Relaxed structures from a DFT study of iPr-dad adsorbed on Co/Si-terminated CoSi(100)

They can include metastable forms and reference structures, such as a clean host or a free molecule. Learned potentials proposed many of the starting structures, and made any amorphous part.

A slab (C8Co64H16N2Si64), relaxed in rev-vdW-DF2 with the first 64 atoms held:
154
Lattice="12.4992 0 0 0 12.4992 0 0 0 25" pbc="T T F"
Co 0 2.219 6
Co 6.25 2.219 6
Co 3.125 5.344 6
Co 9.374 5.344 6
Co 0 8.469 6
Co 6.25 8.469 6
Co 3.125 11.594 6
Co 9.374 11.594 6
Si 0.983 0 6.055
Si 7.232 0 6.055
Si 4.107 3.125 6.055
Si 10.357 3.125 6.055
Si 0.983 6.25 6.055
Si 7.232 6.25 6.055
Si 4.107 9.374 6.055
Si 10.357 9.374 6.055
Si 4.687 0.58 6.874
Si 10.937 0.58 6.874
Co 2.468 1.562 6.929
Co 8.718 1.562 6.929
Si 1.562 3.704 6.874
Si 7.812 3.704 6.874
Co 5.593 4.687 6.929
Co 11.842 4.687 6.929
Si 4.687 6.829 6.874
Si 10.937 6.829 6.874
Co 2.468 7.812 6.929
Co 8.718 7.812 6.929
Si 1.562 9.954 6.874
Si 7.812 9.954 6.874
Co 5.593 10.937 6.929
Co 11.842 10.937 6.929
Co 4.687 2.468 8.21
Co 10.937 2.468 8.21
Co 1.562 5.593 8.21
Co 7.812 5.593 8.21
Co 4.687 8.718 8.21
Co 10.937 8.718 8.21
Co 1.562 11.842 8.21
Co 7.812 11.842 8.21
Si 0.58 1.562 8.264
Si 6.829 1.562 8.264
Si 3.704 4.687 8.264
Si 9.954 4.687 8.264
Si 0.58 7.812 8.264
Si 6.829 7.812 8.264
Si 3.704 10.937 8.264
Si 9.954 10.937 8.264
Co 5.344 0 9.139
Co 11.594 0 9.139
Si 3.125 0.983 9.084
Si 9.374 0.983 9.084
Co 2.219 3.125 9.139
Co 8.469 3.125 9.139
Si 0 4.107 9.084
Si 6.25 4.107 9.084
Co 5.344 6.25 9.139
Co 11.594 6.25 9.139
Si 3.125 7.232 9.084
Si 9.374 7.232 9.084
Co 2.219 9.374 9.139
Co 8.469 9.374 9.139
Si 0 10.357 9.084
Si 6.25 10.357 9.084
Co 0.006 2.201 10.429
Co 6.26 2.225 10.426
Co 3.136 5.336 10.425
Co 9.398 5.36 10.439
Co 0.003 8.466 10.444
Co 6.258 8.458 10.417
Co 3.138 11.593 10.415
Co 9.376 11.589 10.413
Si 7.226 0.017 10.476
Si 4.106 3.127 10.495
Si 10.357 3.119 10.492
Si 0.983 6.24 10.498
Si 7.245 6.252 10.494
Si 4.109 9.375 10.485
Si 10.361 9.36 10.518
Si 0.979 12.492 10.49
Si 4.687 0.579 11.299
Si 10.943 0.561 11.32
Co 2.479 1.532 11.313
Co 8.729 1.546 11.308
Si 1.563 3.683 11.301
Si 7.822 3.702 11.309
Co 11.862 4.648 11.303
Co 5.614 4.665 11.314
Si 4.69 6.814 11.295
Si 10.968 6.833 11.31
Co 2.491 7.774 11.301
Si 1.595 9.944 11.277
Si 7.799 9.961 11.289
Co 5.599 10.923 11.294
Co 8.755 7.811 11.378
Co 11.868 10.895 11.371
Co 4.73 2.495 12.613
Co 10.968 2.47 12.618
Co 1.617 5.595 12.615
Co 7.865 5.62 12.62
Co 4.734 8.745 12.598
Co 1.61 11.862 12.603
Co 7.816 11.891 12.585
Si 6.828 7.807 12.739
Si 9.896 10.981 12.673
Si 0.573 1.497 12.831
Si 6.856 1.565 12.849
Si 0.647 7.791 12.849
Co 10.971 8.749 12.766
Si 3.745 10.94 12.845
Si 3.739 4.662 12.859
Si 10.002 4.654 12.866
Co 2.195 3.054 13.404
Co 8.455 3.088 13.426
Co 5.342 6.207 13.405
Co 11.618 6.186 13.388
Co 2.273 9.315 13.374
Co 5.33 12.472 13.41
Si 3.219 0.945 13.472
Si 9.417 0.965 13.497
Si 0.089 4.047 13.464
Si 6.342 4.083 13.479
Si 9.484 7.083 13.518
Si 3.233 7.182 13.468
Co 8.431 9.376 13.47
Si 0.231 10.293 13.499
Si 6.313 10.356 13.461
Co 11.481 12.406 13.513
C 10.926 9.298 14.774
N 11.679 10.548 14.933
N 8.833 8.084 14.97
C 9.495 9.295 15.168
H 11.461 8.474 15.287
H 7.141 6.954 15.385
H 1.083 12.411 15.845
H 11.906 0.535 15.89
C 7.877 7.534 15.975
H 9.15 9.928 15.994
H 6.678 9.35 16.108
H 9.119 5.769 16.281
H 1.535 9.949 16.294
C 12.085 10.905 16.322
C 0.117 12.332 16.366
C 7.13 8.595 16.769
C 8.645 6.565 16.874
H 0.241 8.887 16.908
C 0.611 9.923 16.896
H 11.16 10.857 16.928
H 6.317 8.111 17.329
H 0.263 0.153 17.409
H 9.43 7.096 17.437
H 7.782 9.102 17.497
H 7.958 6.096 17.594
H 0.864 10.202 17.93

A slab (C8Co64H16N2Si64), relaxed in rev-vdW-DF2 with the first 64 atoms held:
154
Lattice="12.4992 0 0 0 12.4992 0 0 0 25" pbc="T T F"
Co 0 2.219 6
Co 6.25 2.219 6
Co 3.125 5.344 6
Co 9.374 5.344 6
Co 0 8.469 6
Co 6.25 8.469 6
Co 3.125 11.594 6
Co 9.374 11.594 6
Si 0.983 0 6.055
Si 7.232 0 6.055
Si 4.107 3.125 6.055
Si 10.357 3.125 6.055
Si 0.983 6.25 6.055
Si 7.232 6.25 6.055
Si 4.107 9.374 6.055
Si 10.357 9.374 6.055
Si 4.687 0.58 6.874
Si 10.937 0.58 6.874
Co 2.468 1.562 6.929
Co 8.718 1.562 6.929
Si 1.562 3.704 6.874
Si 7.812 3.704 6.874
Co 5.593 4.687 6.929
Co 11.842 4.687 6.929
Si 4.687 6.829 6.874
Si 10.937 6.829 6.874
Co 2.468 7.812 6.929
Co 8.718 7.812 6.929
Si 1.562 9.954 6.874
Si 7.812 9.954 6.874
Co 5.593 10.937 6.929
Co 11.842 10.937 6.929
Co 4.687 2.468 8.21
Co 10.937 2.468 8.21
Co 1.562 5.593 8.21
Co 7.812 5.593 8.21
Co 4.687 8.718 8.21
Co 10.937 8.718 8.21
Co 1.562 11.842 8.21
Co 7.812 11.842 8.21
Si 0.58 1.562 8.264
Si 6.829 1.562 8.264
Si 3.704 4.687 8.264
Si 9.954 4.687 8.264
Si 0.58 7.812 8.264
Si 6.829 7.812 8.264
Si 3.704 10.937 8.264
Si 9.954 10.937 8.264
Co 5.344 0 9.139
Co 11.594 0 9.139
Si 3.125 0.983 9.084
Si 9.374 0.983 9.084
Co 2.219 3.125 9.139
Co 8.469 3.125 9.139
Si 0 4.107 9.084
Si 6.25 4.107 9.084
Co 5.344 6.25 9.139
Co 11.594 6.25 9.139
Si 3.125 7.232 9.084
Si 9.374 7.232 9.084
Co 2.219 9.374 9.139
Co 8.469 9.374 9.139
Si 0 10.357 9.084
Si 6.25 10.357 9.084
Co 0.012 2.207 10.428
Co 6.259 2.217 10.422
Co 3.136 5.342 10.42
Co 9.386 5.345 10.424
Co 0.016 8.481 10.422
Co 6.265 8.463 10.427
Co 3.117 11.582 10.443
Co 9.386 11.589 10.425
Si 4.107 3.126 10.487
Si 10.358 3.13 10.477
Si 0.986 6.246 10.484
Si 7.234 6.253 10.492
Si 4.108 9.37 10.485
Si 10.362 9.385 10.503
Si 0.979 12.479 10.522
Si 7.234 12.496 10.484
Si 4.693 0.571 11.296
Si 10.942 0.57 11.317
Co 2.487 1.519 11.318
Co 8.722 1.544 11.292
Si 1.569 3.69 11.297
Si 7.813 3.699 11.3
Co 5.609 4.665 11.308
Co 11.859 4.665 11.303
Si 4.691 6.816 11.303
Si 10.943 6.822 11.299
Co 2.487 7.789 11.309
Co 8.743 7.792 11.314
Si 1.574 9.943 11.345
Si 7.82 9.945 11.305
Co 5.618 10.909 11.297
Co 11.865 10.936 11.362
Co 4.742 2.502 12.598
Co 10.961 2.506 12.584
Co 1.607 5.596 12.602
Co 7.859 5.616 12.607
Co 4.727 8.734 12.604
Co 10.982 8.735 12.631
Co 7.849 11.868 12.608
Si 0.582 1.564 12.779
Si 6.856 1.553 12.835
Si 3.731 4.665 12.846
Si 9.985 4.674 12.842
Si 0.616 7.77 12.776
Si 6.855 7.798 12.834
Si 3.773 10.895 12.795
Co 1.631 11.812 12.79
Si 9.96 10.937 12.868
Si 9.439 0.966 13.431
Co 2.2 3.066 13.405
Co 8.457 3.083 13.411
Co 5.338 6.198 13.406
Co 11.585 6.196 13.405
Co 8.45 9.323 13.417
Co 5.337 12.449 13.403
Si 3.252 0.976 13.471
Si 0.088 4.067 13.475
Si 6.347 4.078 13.477
Si 3.216 7.173 13.491
Si 9.465 7.189 13.473
Co 2.232 9.254 13.473
Si 6.336 10.323 13.479
Si 12.426 10.284 13.54
Co 11.568 12.459 13.509
N 1.119 10.105 14.915
C 1.679 11.494 14.862
N 12.184 0.322 15.33
H 2.705 11.468 15.264
H 10.863 1.882 15.612
H 0.609 7.456 15.728
C 0.884 12.465 15.659
H 11.619 8.436 15.8
H 9.755 12.206 16.177
C 11.384 1.158 16.262
C 0.099 8.268 16.272
C 0.943 9.534 16.288
H 2.869 8.549 16.372
H 1.343 0.366 16.573
H 0.486 2.539 16.799
C 10.336 0.262 16.928
C 2.297 9.293 16.949
H 0.392 10.303 16.864
H 2.901 10.209 17.017
C 12.193 1.949 17.284
H 12.431 7.93 17.305
H 9.642 0.872 17.523
H 10.824 12.034 17.596
H 11.515 2.65 17.793
H 2.15 8.909 17.969
H 0.146 1.31 18.059

A slab (C8Co64H16N2Si64), relaxed in rev-vdW-DF2 with the first 64 atoms held:
154
Lattice="12.4992 0 0 0 12.4992 0 0 0 25" pbc="T T F"
Co 0 2.219 6
Co 6.25 2.219 6
Co 3.125 5.344 6
Co 9.374 5.344 6
Co 0 8.469 6
Co 6.25 8.469 6
Co 3.125 11.594 6
Co 9.374 11.594 6
Si 0.983 0 6.055
Si 7.232 0 6.055
Si 4.107 3.125 6.055
Si 10.357 3.125 6.055
Si 0.983 6.25 6.055
Si 7.232 6.25 6.055
Si 4.107 9.374 6.055
Si 10.357 9.374 6.055
Si 4.687 0.58 6.874
Si 10.937 0.58 6.874
Co 2.468 1.562 6.929
Co 8.718 1.562 6.929
Si 1.562 3.704 6.874
Si 7.812 3.704 6.874
Co 5.593 4.687 6.929
Co 11.842 4.687 6.929
Si 4.687 6.829 6.874
Si 10.937 6.829 6.874
Co 2.468 7.812 6.929
Co 8.718 7.812 6.929
Si 1.562 9.954 6.874
Si 7.812 9.954 6.874
Co 5.593 10.937 6.929
Co 11.842 10.937 6.929
Co 4.687 2.468 8.21
Co 10.937 2.468 8.21
Co 1.562 5.593 8.21
Co 7.812 5.593 8.21
Co 4.687 8.718 8.21
Co 10.937 8.718 8.21
Co 1.562 11.842 8.21
Co 7.812 11.842 8.21
Si 0.58 1.562 8.264
Si 6.829 1.562 8.264
Si 3.704 4.687 8.264
Si 9.954 4.687 8.264
Si 0.58 7.812 8.264
Si 6.829 7.812 8.264
Si 3.704 10.937 8.264
Si 9.954 10.937 8.264
Co 5.344 0 9.139
Co 11.594 0 9.139
Si 3.125 0.983 9.084
Si 9.374 0.983 9.084
Co 2.219 3.125 9.139
Co 8.469 3.125 9.139
Si 0 4.107 9.084
Si 6.25 4.107 9.084
Co 5.344 6.25 9.139
Co 11.594 6.25 9.139
Si 3.125 7.232 9.084
Si 9.374 7.232 9.084
Co 2.219 9.374 9.139
Co 8.469 9.374 9.139
Si 0 10.357 9.084
Si 6.25 10.357 9.084
Co 0.007 2.202 10.428
Co 6.26 2.227 10.426
Co 3.136 5.335 10.425
Co 9.398 5.36 10.441
Co 0.004 8.464 10.444
Co 6.258 8.457 10.418
Co 3.137 11.595 10.416
Co 9.375 11.59 10.411
Si 7.225 0.018 10.476
Si 4.105 3.127 10.496
Si 10.357 3.118 10.495
Si 0.982 6.239 10.498
Si 7.246 6.252 10.496
Si 4.11 9.374 10.485
Si 10.361 9.357 10.517
Si 0.978 12.496 10.492
Si 4.686 0.58 11.3
Si 10.942 0.562 11.316
Co 2.477 1.533 11.318
Co 8.729 1.548 11.308
Si 1.563 3.682 11.302
Si 7.822 3.704 11.31
Co 11.862 4.646 11.305
Co 5.616 4.666 11.315
Si 4.69 6.813 11.295
Si 10.968 6.833 11.313
Co 2.491 7.774 11.3
Si 1.599 9.945 11.273
Si 7.797 9.961 11.286
Co 5.598 10.924 11.293
Co 8.757 7.811 11.38
Co 11.867 10.896 11.361
Co 4.73 2.495 12.613
Co 10.971 2.459 12.623
Co 1.618 5.594 12.614
Co 7.869 5.625 12.626
Co 4.734 8.745 12.599
Co 1.61 11.863 12.606
Co 7.813 11.892 12.583
Si 6.829 7.808 12.742
Si 9.892 10.981 12.662
Si 6.856 1.566 12.849
Co 10.972 8.755 12.769
Si 3.746 10.94 12.846
Si 0.574 1.49 12.86
Si 3.74 4.663 12.86
Si 10.004 4.653 12.867
Si 0.648 7.786 12.854
Co 2.197 3.055 13.404
Co 8.456 3.089 13.427
Co 5.342 6.208 13.406
Co 11.619 6.185 13.389
Co 2.272 9.314 13.372
Co 5.329 12.473 13.411
Si 3.218 0.945 13.475
Si 9.414 0.963 13.5
Si 0.091 4.045 13.463
Si 6.344 4.085 13.48
Si 9.492 7.092 13.526
Si 3.233 7.183 13.469
Co 8.432 9.379 13.465
Si 0.227 10.281 13.469
Si 6.312 10.356 13.46
Co 11.469 12.396 13.516
C 10.928 9.36 14.786
N 11.674 10.63 14.882
N 8.848 8.104 14.974
C 9.492 9.33 15.163
H 11.485 8.564 15.315
H 7.167 6.963 15.402
H 0.414 11.896 15.926
C 7.899 7.554 15.986
H 9.12 9.963 15.974
H 6.685 9.363 16.111
C 12.205 11.091 16.199
H 9.16 5.804 16.305
H 1.265 9.567 16.281
H 10.508 12.421 16.502
C 7.143 8.614 16.775
C 8.677 6.601 16.892
C 0.49 10.003 16.934
C 11.104 11.691 17.071
H 6.334 8.126 17.337
H 12.333 9.193 17.286
H 9.457 7.144 17.449
H 7.79 9.129 17.501
H 10.432 10.91 17.46
H 7.997 6.131 17.616
H 0.986 10.438 17.814
H 11.549 12.205 17.936

A slab (C8Co64H16N2Si64), relaxed in rev-vdW-DF2 with the first 64 atoms held:
154
Lattice="12.4992 0 0 0 12.4992 0 0 0 25" pbc="T T F"
Co 0 2.219 6
Co 6.25 2.219 6
Co 3.125 5.344 6
Co 9.374 5.344 6
Co 0 8.469 6
Co 6.25 8.469 6
Co 3.125 11.594 6
Co 9.374 11.594 6
Si 0.983 0 6.055
Si 7.232 0 6.055
Si 4.107 3.125 6.055
Si 10.357 3.125 6.055
Si 0.983 6.25 6.055
Si 7.232 6.25 6.055
Si 4.107 9.374 6.055
Si 10.357 9.374 6.055
Si 4.687 0.58 6.874
Si 10.937 0.58 6.874
Co 2.468 1.562 6.929
Co 8.718 1.562 6.929
Si 1.562 3.704 6.874
Si 7.812 3.704 6.874
Co 5.593 4.687 6.929
Co 11.842 4.687 6.929
Si 4.687 6.829 6.874
Si 10.937 6.829 6.874
Co 2.468 7.812 6.929
Co 8.718 7.812 6.929
Si 1.562 9.954 6.874
Si 7.812 9.954 6.874
Co 5.593 10.937 6.929
Co 11.842 10.937 6.929
Co 4.687 2.468 8.21
Co 10.937 2.468 8.21
Co 1.562 5.593 8.21
Co 7.812 5.593 8.21
Co 4.687 8.718 8.21
Co 10.937 8.718 8.21
Co 1.562 11.842 8.21
Co 7.812 11.842 8.21
Si 0.58 1.562 8.264
Si 6.829 1.562 8.264
Si 3.704 4.687 8.264
Si 9.954 4.687 8.264
Si 0.58 7.812 8.264
Si 6.829 7.812 8.264
Si 3.704 10.937 8.264
Si 9.954 10.937 8.264
Co 5.344 0 9.139
Co 11.594 0 9.139
Si 3.125 0.983 9.084
Si 9.374 0.983 9.084
Co 2.219 3.125 9.139
Co 8.469 3.125 9.139
Si 0 4.107 9.084
Si 6.25 4.107 9.084
Co 5.344 6.25 9.139
Co 11.594 6.25 9.139
Si 3.125 7.232 9.084
Si 9.374 7.232 9.084
Co 2.219 9.374 9.139
Co 8.469 9.374 9.139
Si 0 10.357 9.084
Si 6.25 10.357 9.084
Co 0.011 2.218 10.427
Co 6.266 2.219 10.424
Co 3.141 5.348 10.419
Co 9.388 5.341 10.431
Co 0.01 8.47 10.424
Co 6.271 8.461 10.419
Co 3.137 11.586 10.427
Co 9.384 11.588 10.429
Si 0.984 0.002 10.485
Si 4.115 3.118 10.483
Si 10.357 3.127 10.497
Si 7.238 6.248 10.491
Si 0.987 6.258 10.494
Si 4.111 9.369 10.468
Si 10.356 9.371 10.497
Si 7.233 12.496 10.495
Si 4.693 0.57 11.299
Si 10.94 0.571 11.303
Co 2.484 1.543 11.304
Co 8.732 1.534 11.315
Si 1.566 3.701 11.299
Si 7.818 3.694 11.311
Co 5.616 4.671 11.32
Co 11.868 4.668 11.314
Si 4.702 6.801 11.323
Si 10.946 6.824 11.304
Co 2.46 7.826 11.33
Co 8.738 7.784 11.317
Si 1.579 9.941 11.332
Si 7.815 9.94 11.305
Co 5.605 10.906 11.297
Co 11.854 10.912 11.311
Co 4.711 8.701 12.548
Co 4.735 2.477 12.606
Co 10.987 2.491 12.613
Co 1.624 5.631 12.617
Co 7.851 5.619 12.62
Co 11.001 8.745 12.626
Co 1.593 11.857 12.595
Co 7.846 11.855 12.616
Si 3.737 4.649 12.738
Si 0.616 1.55 12.848
Si 9.986 4.677 12.843
Si 6.83 7.779 12.84
Si 3.721 10.9 12.793
Si 6.854 1.537 12.861
Si 0.626 7.814 12.858
Si 9.973 10.922 12.853
Co 2.215 3.085 13.408
Co 8.465 3.074 13.408
Co 11.594 6.21 13.41
Co 8.448 9.315 13.409
Co 5.312 12.432 13.405
Co 11.587 12.455 13.412
Si 3.207 0.946 13.463
Si 9.469 0.946 13.476
Si 0.107 4.08 13.472
Si 6.348 4.063 13.502
Co 5.325 6.157 13.533
Si 3.168 7.163 13.519
Si 9.473 7.197 13.474
Si 0.078 10.335 13.46
Si 6.318 10.294 13.462
Co 2.298 9.272 13.616
N 3.986 6.666 15.088
H 3.161 4.751 15.223
N 2.9 9.574 15.38
H 1.771 11.317 15.409
C 4.509 7.732 15.847
C 3.469 5.534 15.943
H 1.456 6.358 16.021
C 3.964 8.991 15.989
C 2.276 10.688 16.157
H 5.454 4.708 16.279
H 4.095 11.897 16.26
H 5.373 7.495 16.472
H 0.484 9.504 16.523
C 2.23 5.985 16.71
C 4.543 4.947 16.849
H 4.473 9.586 16.755
C 3.255 11.595 16.907
C 1.211 10.106 17.09
H 2.718 0.008 17.206
H 4.166 4.014 17.293
H 1.81 5.133 17.266
H 2.476 6.782 17.428
H 0.667 10.915 17.601
H 4.805 5.627 17.673
H 3.657 11.137 17.823
H 1.674 9.461 17.852
